Relaxed point defects in Ba2ZrO4 (I4/mmm)

Each is one defect in a periodic cell, named by the atoms that it adds and removes. Nearby atoms may have rearranged, and its site needn't be the most stable one. Unless it was free, the lattice is the bulk crystal's, which may come from another functional.

Cd in place of one Zr atom (Ba48CdO96Zr23, charge -2), relaxed in r2SCAN:
168
Lattice="-12.5893 8.3929 0 -12.5893 -8.3929 0 0 8.3929 13.4742" pbc="T T T"
O -12.589 -6.175 0
Zr -16.78 -4.206 0
O -14.696 -4.172 0
Zr -12.589 -4.183 0.001
O -10.483 -4.172 0
Zr -8.398 -4.206 0
O -6.294 -4.197 0
O -20.95 -2.105 -0.001
O -16.786 -2.097 0
O -12.589 -2.073 0
O -8.392 -2.097 0
O -4.228 -2.105 0
O -22.953 0 -0.001
Zr -20.96 0 0
O -18.846 0 0
Zr -16.776 0 0
O -14.682 0 0
Zr -12.589 0 0
O -10.496 0 0
Zr -8.402 0 0
O -6.332 0 0
Zr -4.219 0 0
O -2.226 0 0
O -20.951 2.105 0
O -16.786 2.096 0
O -12.589 2.073 0
O -8.392 2.097 0
O -4.228 2.105 0
Zr -16.781 4.206 0
O -14.696 4.172 0
Zr -12.589 4.183 -0.001
O -10.483 4.172 -0.001
Zr -8.398 4.205 -0.001
O -6.294 4.196 0
Cd -12.589 8.393 0.003
Ba -23.154 2.019 1.944
Ba -2.023 2.018 1.944
Ba -14.612 6.375 1.944
Ba -10.565 6.374 1.944
Ba -18.885 -2.102 1.975
Ba -14.686 -2.108 1.976
Ba -10.493 -2.108 1.976
Ba -6.293 -2.101 1.975
Ba -18.885 2.102 1.975
Ba -14.686 2.109 1.976
Ba -10.493 2.109 1.976
Ba -6.293 2.102 1.975
O -16.799 -4.182 2.117
O -8.38 -4.182 2.117
O -12.589 -4.135 2.131
O -20.913 0 2.13
O -16.766 0 2.122
O -12.589 0 2.126
O -8.412 0 2.122
O -4.266 0 2.13
O -12.589 4.136 2.131
O -16.798 4.181 2.117
O -8.381 4.182 2.117
O -12.59 8.393 2.337
O -14.696 -2.106 4.622
O -10.482 -2.106 4.622
O -23.07 2.103 4.63
O -18.887 2.098 4.626
O -14.696 2.106 4.622
O -10.482 2.106 4.622
O -6.291 2.097 4.626
O -2.108 2.103 4.63
O -18.88 6.295 4.626
O -14.698 6.289 4.63
O -10.481 6.289 4.63
O -6.298 6.295 4.626
Ba -12.589 -4.203 4.745
Ba -12.589 -0.001 4.744
Ba -20.987 4.185 4.738
Ba -16.78 4.207 4.738
Ba -12.589 4.202 4.745
Ba -8.398 4.207 4.738
Ba -4.191 4.185 4.738
Ba -16.784 8.392 4.743
Ba -8.394 8.392 4.744
Ba -16.785 0 4.75
Ba -8.393 -0.001 4.75
Ba -12.589 8.392 4.805
Zr -14.692 -2.101 6.735
O -12.589 -2.109 6.716
Zr -10.487 -2.101 6.735
O -14.698 0 6.718
O -10.481 0 6.717
O -6.294 0 6.737
O -20.98 2.1 6.742
Zr -18.884 2.102 6.737
O -16.788 2.1 6.732
Zr -14.692 2.101 6.735
O -12.589 2.109 6.717
Zr -10.487 2.101 6.735
O -8.391 2.1 6.732
Zr -6.294 2.102 6.737
O -4.199 2.1 6.742
O -23.076 4.196 6.737
O -18.884 4.196 6.737
O -14.692 4.196 6.737
O -10.486 4.196 6.737
O -6.294 4.196 6.737
O -2.102 4.196 6.737
O -20.98 6.293 6.732
Zr -18.884 6.291 6.737
O -16.788 6.293 6.742
Zr -14.692 6.292 6.739
Zr -10.487 6.292 6.739
O -8.391 6.293 6.742
Zr -6.294 6.291 6.737
O -4.198 6.293 6.732
O -6.294 8.393 6.737
Zr -14.692 10.493 6.739
Zr -10.486 10.493 6.739
O -12.589 6.283 6.757
O -14.698 8.393 6.756
O -10.481 8.393 6.756
O -12.589 10.502 6.757
Ba -16.784 0 8.731
Ba -12.589 0 8.668
Ba -8.395 0 8.731
Ba -20.988 4.208 8.736
Ba -16.78 4.185 8.736
Ba -12.589 4.19 8.729
Ba -8.398 4.185 8.736
Ba -4.191 4.208 8.736
Ba -16.785 8.393 8.724
Ba -12.589 8.393 8.73
Ba -8.393 8.393 8.724
Ba -12.589 12.596 8.729
O -18.88 2.098 8.848
O -14.698 2.103 8.844
O -10.481 2.103 8.844
O -6.298 2.098 8.848
O -23.071 6.29 8.844
O -18.888 6.295 8.848
O -6.291 6.295 8.848
O -2.108 6.29 8.844
O -14.696 6.287 8.852
O -10.482 6.287 8.852
O -14.697 10.499 8.852
O -10.482 10.499 8.852
O -12.59 0 11.137
O -12.589 4.257 11.343
O -20.913 8.393 11.344
O -12.589 8.392 11.348
O -4.265 8.393 11.344
O -12.589 12.527 11.343
O -16.799 4.212 11.357
O -8.38 4.212 11.357
O -16.767 8.392 11.352
O -8.411 8.393 11.351
O -16.799 12.574 11.357
O -8.38 12.574 11.357
Ba -14.612 2.016 11.53
Ba -10.567 2.017 11.53
Ba -18.885 6.291 11.499
Ba -14.685 6.283 11.498
Ba -10.493 6.284 11.498
Ba -6.293 6.291 11.499
Ba -23.156 6.375 11.53
Ba -2.023 6.375 11.53
Ba -18.885 10.494 11.499
Ba -14.685 10.501 11.498
Ba -10.493 10.501 11.498
Ba -6.293 10.494 11.499
O -12.589 14.568 13.471

Y in place of one Zr atom (Ba18O36YZr8, charge +1), loosely relaxed in r2SCAN:
63
Lattice="-6.2947 -6.2947 -6.7371 -6.2947 6.2947 -6.7371 6.2947 -6.2947 -6.7371" pbc="T T T"
O -6.295 -6.15 -17.992
O -4.135 -4.14 -15.57
Ba -2.109 -6.305 -15.464
Ba -6.294 -2.118 -15.48
Ba -10.376 -2.178 -15.423
Ba -2.214 -2.177 -15.424
O -2.099 -8.484 -13.488
Zr -4.196 -4.218 -13.457
O -2.097 -4.248 -13.458
O -8.371 -2.132 -13.452
O -4.218 -2.132 -13.452
O -4.201 -6.31 -13.442
O -6.294 -4.282 -13.434
O -6.294 -0.063 -13.404
Y 0 -0.069 -13.371
Zr -8.37 -0.026 -13.436
Zr -4.219 -0.026 -13.436
O 0 -6.364 -13.287
O -0.001 -8.796 -11.497
Ba -2.111 -6.319 -11.486
Ba -6.294 -6.238 -11.451
Ba -2.109 -2.132 -11.479
O -4.14 -4.221 -11.357
O 0 -4.09 -11.364
Ba -6.294 -2.125 -11.442
O -4.194 -8.322 -11.306
O -8.448 -0.049 -11.346
O -4.141 -0.049 -11.347
O -1.987 -6.309 -8.854
O 1.987 -6.309 -8.855
O -6.293 -1.79 -8.871
O -2.021 -2.099 -8.811
O 2.023 -2.099 -8.811
O -6.296 1.912 -8.832
O -2.157 2.155 -8.832
O -6.294 -5.194 -8.702
Ba -3.898 -4.154 -8.749
Ba 0 -4.222 -8.701
Ba 3.899 -4.156 -8.748
Ba -4.185 -0.009 -8.727
Ba -0.001 -0.043 -8.684
O -6.294 -4.281 -7.485
O -4.123 -6.318 -6.862
O 4.123 -6.318 -6.863
O -6.294 4.111 -6.942
O -4.195 -2.189 -6.751
Zr -6.294 -2.063 -6.836
O -2.027 -4.204 -6.667
O 2.028 -4.204 -6.668
Zr -2.078 -2.101 -6.681
Zr 2.08 -2.101 -6.682
O -2.093 -0.016 -6.704
O -4.197 2.047 -6.721
Zr -6.294 2.066 -6.738
Zr -2.098 2.076 -6.72
O 0.001 -2.072 -6.63
Ba -4.182 -4.223 -4.723
Ba 0.001 -4.23 -4.714
Ba 4.182 -4.225 -4.722
Ba -4.181 -0.025 -4.749
Ba -4.184 4.162 -4.743
O -2.099 -2.03 -4.568
O -2.155 2.072 -4.619

Y in place of one Zr atom (Ba48O96YZr23, charge -1), loosely relaxed in r2SCAN:
168
Lattice="-12.5893 8.3929 0 -12.5893 -8.3929 0 0 8.3929 13.4742" pbc="T T T"
O -12.588 -6.202 0.001
Zr -16.785 -4.199 0
O -14.695 -4.178 0
Zr -12.589 -4.178 0
O -10.484 -4.177 0
Zr -8.393 -4.199 0
O -6.295 -4.197 0
O -20.958 -2.104 -0.001
O -16.785 -2.098 0
O -12.59 -2.077 0
O -8.394 -2.098 0
O -4.22 -2.105 0
O -22.985 -0.001 -0.001
Zr -20.959 0 -0.001
O -18.854 0 0
Zr -16.779 0 0
O -14.685 0 0
Zr -12.589 0 0
O -10.494 0 0
Zr -8.4 0 0
O -6.324 0 0
Zr -4.22 0 0
O -2.194 -0.001 -0.001
Y 0 0 0
O -20.959 2.104 0
O -16.785 2.098 0
O -12.589 2.077 0
O -8.394 2.098 0
O -4.22 2.105 0
Zr -16.785 4.199 0
O -14.694 4.178 0
Zr -12.589 4.178 -0.001
O -10.484 4.177 0
Zr -8.393 4.198 0
O -6.295 4.196 0
Ba -18.878 -2.096 1.979
Ba -14.683 -2.098 1.981
Ba -10.495 -2.099 1.981
Ba -6.299 -2.096 1.979
Ba -23.095 2.081 1.978
Ba -18.878 2.096 1.979
Ba -14.683 2.098 1.981
Ba -10.495 2.099 1.981
Ba -6.3 2.096 1.979
Ba -2.082 2.079 1.978
Ba -14.672 6.314 1.978
Ba -10.505 6.311 1.977
O -16.788 -4.194 2.118
O -12.59 -4.151 2.126
O -8.391 -4.195 2.118
O -20.932 0 2.125
O -16.771 0.001 2.12
O -12.589 0.001 2.122
O -8.408 0 2.12
O -4.247 0 2.125
O -16.787 4.194 2.118
O -12.589 4.153 2.125
O -8.391 4.195 2.118
O -12.593 8.392 2.258
O -14.693 -2.102 4.623
O -10.485 -2.102 4.623
O -23.069 2.105 4.629
O -18.886 2.1 4.625
O -14.693 2.102 4.623
O -10.485 2.101 4.623
O -6.292 2.1 4.625
O -2.11 2.106 4.63
O -18.882 6.293 4.625
O -14.698 6.286 4.63
O -10.48 6.287 4.629
O -6.296 6.293 4.625
Ba -12.589 -4.196 4.747
Ba -12.589 0 4.744
Ba -12.589 4.196 4.747
Ba -16.789 8.392 4.75
Ba -8.389 8.393 4.75
Ba -16.788 0 4.752
Ba -8.391 0 4.753
Ba -20.984 4.192 4.753
Ba -16.785 4.201 4.753
Ba -8.395 4.2 4.753
Ba -4.195 4.193 4.753
Ba -12.59 8.393 4.776
Zr -14.691 -2.1 6.735
O -12.589 -2.105 6.726
Zr -10.487 -2.1 6.735
O -14.694 0 6.726
O -10.484 0 6.726
O -6.294 0 6.737
O -20.98 2.099 6.741
Zr -18.884 2.1 6.737
O -16.788 2.099 6.732
Zr -14.691 2.101 6.735
O -12.589 2.105 6.726
Zr -10.487 2.101 6.735
O -8.391 2.099 6.732
Zr -6.295 2.1 6.737
O -4.199 2.098 6.742
O -23.079 4.196 6.737
O -18.884 4.196 6.737
O -14.689 4.197 6.737
O -10.489 4.197 6.737
O -6.295 4.196 6.737
O -2.1 4.196 6.737
O -20.98 6.294 6.732
Zr -18.884 6.293 6.737
O -16.788 6.294 6.742
Zr -14.691 6.293 6.739
O -12.589 6.288 6.748
Zr -10.487 6.292 6.739
O -8.391 6.294 6.742
Zr -6.294 6.293 6.737
O -4.199 6.295 6.732
O -14.694 8.393 6.747
O -10.484 8.393 6.747
O -6.294 8.393 6.737
Zr -14.691 10.493 6.739
O -12.589 10.498 6.748
Zr -10.487 10.493 6.739
Ba -16.789 0 8.724
Ba -12.589 0 8.697
Ba -8.389 0 8.724
Ba -20.984 4.201 8.721
Ba -16.784 4.193 8.721
Ba -12.589 4.197 8.726
Ba -8.395 4.192 8.721
Ba -4.194 4.201 8.721
Ba -16.788 8.393 8.722
Ba -12.589 8.393 8.729
Ba -8.391 8.393 8.721
Ba -12.589 12.589 8.727
O -18.882 2.1 8.849
O -14.699 2.106 8.844
O -10.48 2.106 8.844
O -6.297 2.101 8.849
O -23.07 6.288 8.844
O -18.886 6.293 8.849
O -6.293 6.293 8.849
O -2.109 6.287 8.844
O -14.693 6.291 8.851
O -10.485 6.292 8.851
O -14.694 10.495 8.851
O -10.485 10.495 8.851
O -12.591 0.003 11.215
O -12.589 4.241 11.349
O -20.932 8.393 11.348
O -4.247 8.393 11.349
O -12.589 12.544 11.348
O -16.788 4.198 11.356
O -8.391 4.198 11.356
O -16.771 8.393 11.354
O -12.589 8.392 11.351
O -8.407 8.393 11.354
O -16.788 12.587 11.356
O -8.391 12.588 11.356
Ba -14.671 2.079 11.496
Ba -10.507 2.081 11.496
Ba -23.095 6.311 11.496
Ba -18.878 6.297 11.495
Ba -14.683 6.294 11.493
Ba -10.496 6.293 11.493
Ba -6.3 6.297 11.495
Ba -2.084 6.313 11.496
Ba -18.878 10.489 11.495
Ba -14.683 10.491 11.492
Ba -10.496 10.492 11.492
Ba -6.3 10.489 11.495
O -12.589 14.596 13.471

Ga in place of one Zr atom (Ba18GaO36Zr8, charge +1), loosely relaxed in r2SCAN:
63
Lattice="-6.2947 -6.2947 -6.7371 -6.2947 6.2947 -6.7371 6.2947 -6.2947 -6.7371" pbc="T T T"
O -6.296 -6.279 -18.11
O -4.119 -4.153 -15.598
Ba -2.113 -6.277 -15.468
Ba -6.293 -2.105 -15.489
Ba -10.433 -2.119 -15.427
Ba -2.158 -2.118 -15.428
O -2.088 -8.462 -13.469
O -4.2 -6.299 -13.482
O -6.294 -4.253 -13.505
Zr -4.197 -4.198 -13.485
O -2.093 -4.213 -13.46
Zr 0 -4.151 -13.467
O -8.374 -2.116 -13.478
O -4.215 -2.116 -13.478
Zr -8.427 -0.012 -13.457
O -6.295 -0.022 -13.476
Zr -4.163 -0.012 -13.458
O 0.001 -6.325 -13.36
O -10.547 -0.074 -13.443
O -2.043 -0.074 -13.445
Ga 0 -0.164 -13.263
O -0.001 -8.791 -11.483
Ba -2.143 -6.268 -11.489
Ba -6.294 -6.24 -11.491
Ba -6.295 -2.085 -11.487
Ba -2.087 -2.091 -11.491
O -4.192 -4.249 -11.374
O 0.001 -4.112 -11.364
O -8.381 -0.039 -11.355
O -4.209 -0.042 -11.355
O -4.236 -8.282 -11.329
O -2.173 2.142 -8.861
O -2.104 -6.303 -8.847
O 2.103 -6.3 -8.848
O -2.054 -2.084 -8.823
O 2.056 -2.085 -8.823
O -6.292 -2.036 -8.846
O -6.297 1.999 -8.825
Ba -0.001 -4.209 -8.696
Ba -4.032 -4.129 -8.737
Ba 4.035 -4.13 -8.737
Ba -4.182 0.02 -8.73
Ba 0 -0.039 -8.734
O -6.293 -5.469 -8.436
O -6.294 -4.514 -7.213
O -6.294 4.239 -6.871
Zr -6.294 -2.029 -6.793
O -2.09 -4.202 -6.688
O 2.091 -4.202 -6.688
O -4.205 -2.168 -6.732
Zr -2.089 -2.095 -6.697
O 0.001 -2.1 -6.702
Zr 2.091 -2.095 -6.697
O -2.093 -0.004 -6.746
O -4.201 2.082 -6.723
Zr -2.097 2.096 -6.748
Ba -4.233 -4.273 -4.773
Ba 4.233 -4.274 -4.773
Ba -4.148 0.024 -4.752
Ba -4.205 4.204 -4.754
Ba 0.002 -4.231 -4.739
O -2.057 -1.99 -4.591
O -2.105 2.044 -4.637

Ga in place of one Zr atom (Ba48GaO96Zr23, charge -1), relaxed in r2SCAN:
168
Lattice="-12.5893 8.3929 0 -12.5893 -8.3929 0 0 8.3929 13.4742" pbc="T T T"
O -12.589 -6.323 0
Zr -16.781 -4.201 0.001
O -14.686 -4.198 0
Zr -12.589 -4.24 0.001
O -10.492 -4.198 0
Zr -8.397 -4.201 0.001
O -6.295 -4.195 0.001
O -20.99 -2.096 0.001
O -16.786 -2.095 0
O -12.589 -2.105 0.001
O -8.393 -2.095 0
O -4.189 -2.096 0.001
O -23.115 0.001 0
Zr -21.033 0.001 0
O -18.9 0.001 0.001
Zr -16.798 0.001 0.001
O -14.691 0.002 0
Zr -12.589 0.001 0.001
O -10.488 0.002 0.001
Zr -8.38 0.001 0.001
O -6.279 0.001 0.001
Zr -4.145 0.001 0
O -2.063 0.001 0
Ga 0 0 0
O -20.99 2.099 0
O -16.786 2.098 0.001
O -12.589 2.109 0.001
O -8.393 2.098 0.001
O -4.189 2.099 0
Zr -16.781 4.203 0.001
O -14.686 4.201 0.001
Zr -12.589 4.243 0.001
O -10.492 4.201 0.001
Zr -8.397 4.203 0.001
O -6.295 4.198 0.001
O -12.589 6.327 0.001
Ba -23.145 2.035 1.942
Ba -2.033 2.035 1.942
Ba -14.623 6.36 1.942
Ba -10.556 6.36 1.942
Ba -18.899 -2.097 1.974
Ba -14.684 -2.109 1.972
Ba -10.494 -2.109 1.972
Ba -6.279 -2.097 1.974
Ba -18.9 2.1 1.974
Ba -14.684 2.112 1.972
Ba -10.494 2.112 1.972
Ba -6.279 2.1 1.974
O -12.589 8.394 2.049
O -16.799 -4.177 2.113
O -12.589 -4.196 2.116
O -8.38 -4.177 2.113
O -20.988 0.002 2.116
O -16.793 0.002 2.116
O -12.59 0.002 2.115
O -8.386 0.002 2.116
O -4.191 0.001 2.116
O -16.799 4.181 2.114
O -12.59 4.198 2.116
O -8.38 4.181 2.114
O -14.686 -2.098 4.624
O -10.493 -2.098 4.624
O -23.094 2.088 4.622
O -18.884 2.097 4.625
O -14.686 2.1 4.624
O -10.492 2.1 4.624
O -6.294 2.097 4.625
O -2.084 2.088 4.622
O -18.884 6.298 4.625
O -14.674 6.307 4.622
O -10.505 6.307 4.622
O -6.295 6.298 4.625
Ba -12.589 -4.199 4.747
Ba -16.783 0.001 4.749
Ba -8.396 0.001 4.749
Ba -20.988 4.193 4.74
Ba -16.78 4.202 4.74
Ba -12.589 4.201 4.747
Ba -8.398 4.202 4.74
Ba -4.191 4.193 4.74
Ba -16.78 8.394 4.747
Ba -12.589 8.394 4.719
Ba -8.399 8.394 4.747
Ba -12.589 0.001 4.75
Zr -14.685 -2.095 6.741
O -12.589 -2.096 6.735
Zr -10.493 -2.095 6.741
O -14.685 0.001 6.736
O -10.493 0.001 6.736
O -6.295 0.001 6.738
O -20.983 2.1 6.735
Zr -18.884 2.101 6.738
O -16.785 2.1 6.741
Zr -14.685 2.098 6.741
O -12.589 2.099 6.735
Zr -10.493 2.098 6.741
O -8.394 2.1 6.741
Zr -6.295 2.101 6.738
O -4.195 2.1 6.735
O -23.082 4.198 6.738
O -18.884 4.198 6.738
O -14.686 4.198 6.738
O -10.493 4.198 6.738
O -6.295 4.198 6.738
O -2.096 4.198 6.738
O -20.983 6.296 6.74
Zr -18.884 6.294 6.738
O -16.785 6.296 6.735
Zr -14.685 6.298 6.734
O -12.589 6.297 6.74
Zr -10.493 6.298 6.734
O -8.394 6.296 6.735
Zr -6.295 6.294 6.738
O -4.195 6.296 6.74
O -14.686 8.394 6.739
O -10.493 8.394 6.739
O -6.295 8.394 6.738
Zr -14.685 10.491 6.734
O -12.589 10.491 6.74
Zr -10.493 10.491 6.734
Ba -16.78 0.002 8.729
Ba -8.398 0.002 8.729
Ba -20.988 4.203 8.735
Ba -16.78 4.193 8.735
Ba -12.589 4.194 8.729
Ba -8.398 4.193 8.735
Ba -4.191 4.203 8.735
Ba -16.783 8.394 8.726
Ba -12.589 8.395 8.725
Ba -8.396 8.394 8.726
Ba -12.589 12.594 8.728
Ba -12.589 0.002 8.756
O -18.884 2.097 8.85
O -14.674 2.088 8.853
O -10.505 2.088 8.853
O -6.295 2.097 8.851
O -23.094 6.307 8.854
O -18.884 6.298 8.85
O -14.686 6.295 8.851
O -10.493 6.295 8.851
O -6.295 6.298 8.85
O -2.084 6.307 8.854
O -14.686 10.494 8.851
O -10.493 10.494 8.851
O -12.589 0.001 11.427
O -16.799 4.215 11.362
O -12.589 4.199 11.359
O -8.379 4.215 11.362
O -20.988 8.394 11.359
O -16.793 8.394 11.359
O -12.589 8.394 11.36
O -8.386 8.394 11.359
O -4.191 8.394 11.359
O -16.799 12.573 11.362
O -12.589 12.591 11.359
O -8.379 12.573 11.362
Ba -14.623 2.035 11.532
Ba -10.555 2.035 11.532
Ba -18.899 6.296 11.501
Ba -14.684 6.283 11.503
Ba -10.494 6.283 11.503
Ba -6.279 6.296 11.501
Ba -23.145 6.36 11.533
Ba -2.034 6.359 11.533
Ba -18.9 10.492 11.501
Ba -14.684 10.505 11.503
Ba -10.494 10.505 11.503
Ba -6.279 10.492 11.501

P in place of one O atom (Ba18O35PZr9, charge -1), loosely relaxed in r2SCAN:
63
Lattice="-6.2947 -6.2947 -6.7371 -6.2947 6.2947 -6.7371 6.2947 -6.2947 -6.7371" pbc="T T T"
P -6.289 -6.299 -17.875
Ba -2.114 -6.295 -15.465
O -4.116 -4.114 -15.541
Ba -10.458 -2.125 -15.469
Ba -6.29 -2.117 -15.467
Ba -2.13 -2.124 -15.471
O -4.156 -6.297 -13.453
Zr -4.175 -4.179 -13.451
O -2.09 -4.208 -13.451
O -8.387 -2.093 -13.451
O -2.088 -8.387 -13.449
O -6.293 -4.162 -13.448
O -4.197 -2.093 -13.449
Ba -2.136 -10.448 -11.476
Ba -2.064 -6.297 -11.507
Ba -2.138 -2.152 -11.475
Ba -6.287 -2.075 -11.505
O 0.003 -8.384 -11.378
O -0.001 -4.208 -11.378
O -8.382 -0.004 -11.379
O -4.206 0 -11.377
O -8.377 -4.21 -11.346
O -4.213 -4.219 -11.346
O -2.01 -6.296 -8.879
O 2.013 -6.295 -8.876
O -6.292 -2.014 -8.878
O -6.293 2.011 -8.877
O -2.178 -2.181 -8.804
O 2.181 -2.185 -8.805
O -2.181 2.179 -8.804
Ba -4.164 -4.17 -8.734
Ba 0 -4.183 -8.729
Ba 4.172 -4.176 -8.73
Ba -4.175 -0.002 -8.728
Ba 0.001 -0.002 -8.371
O -4.18 -6.296 -6.914
O 4.183 -6.298 -6.908
O -6.289 -4.183 -6.903
O -6.294 4.18 -6.907
Zr -2.102 -6.296 -6.756
Zr 2.107 -6.298 -6.753
Zr -6.292 -2.107 -6.76
Zr -6.293 2.103 -6.76
O 0.002 -6.297 -6.745
O -2.092 -4.205 -6.714
O 2.098 -4.206 -6.714
O -4.201 -2.092 -6.712
Zr -2.115 -2.12 -6.714
O 0.003 -2.138 -6.711
Zr 2.121 -2.12 -6.715
O -6.292 -0.002 -6.742
O -2.134 -0.002 -6.714
O -4.202 2.088 -6.71
Zr -2.115 2.115 -6.714
Ba 0.003 -4.227 -4.768
Ba -4.221 -0.007 -4.768
Ba 0.002 -0.002 -4.765
Ba -4.147 -4.151 -4.736
Ba -4.158 4.153 -4.74
O -2.078 -2.081 -4.609
O 2.083 -2.082 -4.61
O -0.004 0.001 -2.255
Zr 0.003 -0.002 -0.188

P in place of one O atom (Ba18O35PZr9, charge +1), loosely relaxed in r2SCAN:
63
Lattice="-6.2947 -6.2947 -6.7371 -6.2947 6.2947 -6.7371 6.2947 -6.2947 -6.7371" pbc="T T T"
P -6.293 -5.694 -18.052
O -4.176 -8.355 -15.6
Ba -2.134 -6.303 -15.469
O -4.057 -4.132 -15.536
Ba -10.414 -2.168 -15.485
Ba -2.177 -2.168 -15.483
Ba -6.296 -2.147 -15.481
Ba -6.295 -6.285 -15.272
O -4.176 -6.3 -13.479
O -6.295 -4.242 -13.454
O -2.08 -4.232 -13.464
O -6.295 -0.045 -13.479
O -2.091 -8.493 -13.444
Zr -0.001 -8.378 -13.38
Zr -4.18 -4.191 -13.447
O -8.386 -2.108 -13.448
O -4.205 -2.107 -13.448
O 0 -10.839 -12.705
Ba -2.096 -6.281 -11.482
Ba -10.456 -2.094 -11.528
Ba -6.294 -2.121 -11.466
Ba -2.132 -2.096 -11.531
O -4.132 -4.153 -11.356
O -0.002 -4.209 -11.411
O -8.388 0.012 -11.386
O -4.201 0.012 -11.385
O 0.002 -8.201 -11.34
O -6.294 -5.988 -8.96
O -2.028 -6.333 -8.878
O 2.028 -6.335 -8.877
O -2.119 -2.061 -8.865
O -6.295 2.055 -8.882
Ba -4.135 -4.174 -8.763
Ba -0.001 -4.23 -8.757
Ba 4.133 -4.174 -8.762
O -2.24 2.16 -8.8
O -6.295 -2.456 -8.721
Ba -4.164 -0.009 -8.73
O -4.202 -6.348 -6.908
O 4.202 -6.348 -6.907
O -6.295 4.169 -6.869
Zr -2.09 -6.313 -6.781
Zr 2.089 -6.312 -6.781
O -2.052 -4.206 -6.777
O 2.05 -4.205 -6.779
Zr -2.087 -2.102 -6.77
O 0 -2.121 -6.784
Zr 2.087 -2.102 -6.767
O -6.295 -0.074 -6.842
Zr -6.295 2.057 -6.775
O -4.204 -2.2 -6.706
O -2.119 -0.006 -6.743
O -4.216 2.064 -6.726
Zr -2.115 2.103 -6.71
Ba 0.003 -4.218 -4.791
Ba -0.001 -0.03 -4.768
Ba -3.883 -4.077 -4.702
Ba 3.878 -4.071 -4.706
Ba -4.198 0.016 -4.745
O -2.013 -2.044 -4.642
O 2.01 -2.04 -4.641
O -2.163 2.141 -4.619
Zr -0.001 -0.122 -0.293

P in place of one O atom (Ba18O35PZr9, charge +3), loosely relaxed in r2SCAN:
63
Lattice="-6.2947 -6.2947 -6.7371 -6.2947 6.2947 -6.7371 6.2947 -6.2947 -6.7371" pbc="T T T"
O -6.288 -5.552 -18.132
O -4.141 -8.321 -15.616
Ba -6.292 -6.221 -15.462
O -4.163 -4.198 -15.532
Ba -6.291 -2.173 -15.463
Ba -10.434 -2.147 -15.463
Ba -2.159 -6.254 -15.448
Ba -2.156 -2.135 -15.449
O -4.228 -6.283 -13.47
Zr -8.388 -4.197 -13.457
O -6.298 -4.195 -13.459
O -2.095 -4.195 -13.475
Zr -0.003 -4.197 -13.462
O -8.361 -2.113 -13.486
O -4.227 -2.11 -13.469
O -2.082 -8.336 -13.425
O -0.022 -6.316 -13.428
Zr -4.206 -4.197 -13.441
O -0.021 -2.077 -13.402
O -10.513 -0.084 -13.434
O -2.081 -0.055 -13.419
P 0.091 -10.49 -12.3
Ba -2.187 -6.254 -11.498
Ba -10.401 -2.142 -11.501
Ba -6.3 -2.069 -11.495
Ba -2.191 -2.143 -11.497
O 0.004 -9.132 -11.397
O 0.004 -4.211 -11.377
O -8.297 -0.046 -11.385
O -4.287 -0.014 -11.386
O -4.084 -4.198 -11.336
O -2.152 -6.352 -8.878
O 2.155 -6.364 -8.877
O -2.151 -2.043 -8.879
O -6.303 -6.094 -8.806
Ba -0.008 -4.196 -8.756
O -6.301 -2.318 -8.807
O -6.305 2.109 -8.831
O -2.148 2.097 -8.819
Ba -4.114 -4.2 -8.72
Ba 4.108 -4.198 -8.727
Ba -4.138 0.05 -8.724
Zr -6.3 -1.97 -6.891
Zr -2.082 -6.324 -6.793
O -0.002 -6.328 -6.826
Zr 2.074 -6.32 -6.792
O -2.063 -4.198 -6.804
O 2.056 -4.197 -6.815
Zr -2.083 -2.071 -6.794
O -0.002 -2.066 -6.826
Zr 2.074 -2.074 -6.792
O -2.065 0.014 -6.75
O -4.218 -2.011 -6.699
O -4.208 2.099 -6.748
Ba 0.015 -4.198 -4.792
Ba -4.108 0.041 -4.764
Ba -0.006 -0.034 -4.757
Ba 3.709 -4.198 -4.651
O 2.008 -2.085 -4.651
Ba -3.614 -4.198 -4.579
O -2.002 -2.057 -4.65
O -2.216 2.097 -4.613
Zr -0.006 -0.132 -0.149

P in place of one O atom (Ba18O35PZr9, atomic moments summing to 0.6 μB), loosely relaxed in r2SCAN:
63
Lattice="-6.2947 -6.2947 -6.7371 -6.2947 6.2947 -6.7371 6.2947 -6.2947 -6.7371" pbc="T T T"
O -8.462 -4.125 -15.551
O -4.137 -4.146 -15.568
Ba -2.132 -10.453 -15.477
Ba -2.102 -6.298 -15.482
Ba -10.437 -2.147 -15.485
Ba -6.286 -2.12 -15.479
Ba -2.135 -2.142 -15.477
Zr -4.18 -8.407 -13.478
O -2.092 -8.388 -13.473
O -4.174 -6.298 -13.471
Zr -8.405 -4.182 -13.462
O -6.292 -4.187 -13.461
Zr -4.179 -4.189 -13.474
O -2.092 -4.21 -13.471
O -8.383 -2.096 -13.463
O -4.192 -2.1 -13.465
Ba -2.179 -10.399 -11.475
Ba -6.287 -6.301 -11.515
Ba -2.07 -6.298 -11.51
Ba -2.172 -2.194 -11.479
Ba -6.29 -2.08 -11.504
O -4.203 -8.383 -11.367
O -0.001 -8.382 -11.387
O -8.389 -4.198 -11.356
O -4.204 -4.216 -11.363
O -0.004 -4.204 -11.39
O -8.389 -0.004 -11.391
O -4.222 0.001 -11.383
P -0.092 0.013 -11.13
O -2.036 -6.299 -8.879
O 2.099 -6.3 -8.863
O -6.284 -2.066 -8.875
O -6.288 2.043 -8.878
O -2.159 -2.174 -8.817
O 2.148 -2.148 -8.837
Ba -4.146 -4.155 -8.746
Ba 0.008 -4.185 -8.744
Ba -4.166 -0.003 -8.742
Ba -0.012 -0.001 -8.41
Zr -6.264 -6.303 -7.008
O -4.184 -6.302 -6.876
O -6.284 -4.21 -6.852
O -6.281 4.194 -6.878
Zr -2.086 -6.298 -6.765
O 0.014 -6.299 -6.763
O 4.233 -6.299 -6.783
Zr -6.29 -2.105 -6.76
O -6.287 -0.005 -6.762
Zr -6.29 2.095 -6.765
Zr 2.115 -6.298 -6.748
O -2.088 -4.206 -6.728
O 2.104 -4.202 -6.735
O -4.195 -2.096 -6.721
Zr -2.108 -2.119 -6.727
O 0.004 -2.119 -6.726
O -2.106 -0.003 -6.722
O -4.197 2.087 -6.72
Ba 0.005 -4.224 -4.768
Ba -4.139 -4.141 -4.762
Ba -4.21 -0.005 -4.766
Ba -4.147 4.142 -4.767
O -2.09 -2.099 -4.62
O -0.01 0.006 -2.248
